Relaxed structures from a DFT study of the 180° domain wall on (11-20) in wurtzite BeO

They can include metastable forms and reference structures, such as a clean host or a free molecule. Learned potentials proposed many of the starting structures, and made any amorphous part.

The unit cell (BeO), relaxed in r2SCAN+rVV10:
{"group": "P6_3mc", "cell": {"a": 2.633, "c": 4.394}, "sites": [["Be", "2b", "1/3", "2/3", 0.0626], ["O", "2b", "1/3", "2/3", 0.4374]]}

The unit cell (BeO), relaxed in LDA:
{"group": "P6_3mc", "cell": {"a": 2.611, "c": 4.361}, "sites": [["Be", "2b", "1/3", "2/3", 0.0629], ["O", "2b", "1/3", "2/3", 0.4371]]}

The unit cell (BeO), relaxed in HSE06:
{"group": "P6_3mc", "cell": {"a": 2.631, "c": 4.388}, "sites": [["Be", "2b", "1/3", "2/3", 0.0624], ["O", "2b", "1/3", "2/3", 0.4376]]}

The unit cell (BeO), relaxed in r2SCAN:
{"group": "P6_3mc", "cell": {"a": 2.637, "c": 4.4}, "sites": [["Be", "2b", "1/3", "2/3", 0.0625], ["O", "2b", "1/3", "2/3", 0.4375]]}

The unit cell (BeO), relaxed in PBEsol:
{"group": "P6_3mc", "cell": {"a": 2.638, "c": 4.403}, "sites": [["Be", "2b", "1/3", "2/3", 0.0627], ["O", "2b", "1/3", "2/3", 0.4373]]}
